Relaxed point defects in HoSbIr (P-62m)

Each is one defect in a periodic cell, named by the atoms that it adds and removes. Nearby atoms may have rearranged, and its site needn't be the most stable one. Unless it was free, the lattice is the bulk crystal's, which may come from another functional.

One Ho vacancy (Ho17Ir18Sb18), relaxed in r2SCAN:
53
Lattice="3.6908 -6.3926 7.9423 -7.3816 0 7.9423 -3.6908 -6.3926 -7.9423" pbc="T T T"
Ir -3.639 -6.393 -5.956
Ho -2.228 -8.942 -1.972
Ho -6.623 -6.393 -2.017
Ir -3.683 -6.393 -1.993
Ho -2.228 -3.843 -1.972
Sb -0.954 -11.083 0.011
Ir -3.68 -10.647 0.013
Ir -0.004 -8.512 0.014
Sb -4.729 -8.057 0.037
Sb -8.97 -6.393 0.048
Sb -1.734 -6.393 -0.005
Sb -4.729 -4.729 0.037
Ir -0.004 -4.273 0.014
Ir -3.68 -2.138 0.013
Sb -0.954 -1.702 0.011
Ho -5.943 -10.201 1.984
Ho -2.232 -8.947 1.986
Ir -3.624 -6.393 1.982
Ho 0.733 -6.393 1.99
Ho -2.232 -3.839 1.986
Ho -5.943 -2.585 1.984
Sb -4.733 -8.052 3.923
Sb -8.98 -6.393 3.924
Sb -4.733 -4.733 3.923
Sb -0.956 -11.082 3.963
Ir -3.682 -10.65 3.954
Ir -7.421 -8.618 4.045
Ir -0.002 -8.517 3.964
Sb -1.729 -6.393 3.976
Ir -0.002 -4.268 3.964
Ir -7.421 -4.168 4.045
Ir -3.682 -2.135 3.954
Sb -0.956 -1.703 3.963
Ho -5.895 -10.237 5.947
Ir -3.693 -6.393 5.949
Ho -5.895 -2.548 5.947
Ho -2.233 -8.952 5.951
Ho -6.639 -6.393 5.97
Ho 0.744 -6.393 5.975
Ho -2.233 -3.833 5.951
Ir -3.724 -10.561 7.873
Sb -4.687 -8.076 7.936
Sb -1.725 -6.393 7.949
Sb -4.687 -4.709 7.936
Ir -3.724 -2.224 7.873
Ho -5.845 -10.25 9.93
Ir -3.693 -6.393 9.928
Ho 0.762 -6.393 9.923
Ho -5.845 -2.536 9.93
Sb -4.685 -8.076 11.925
Sb -1.723 -6.393 11.901
Sb -4.685 -4.709 11.925
Ir -3.68 -6.393 13.911
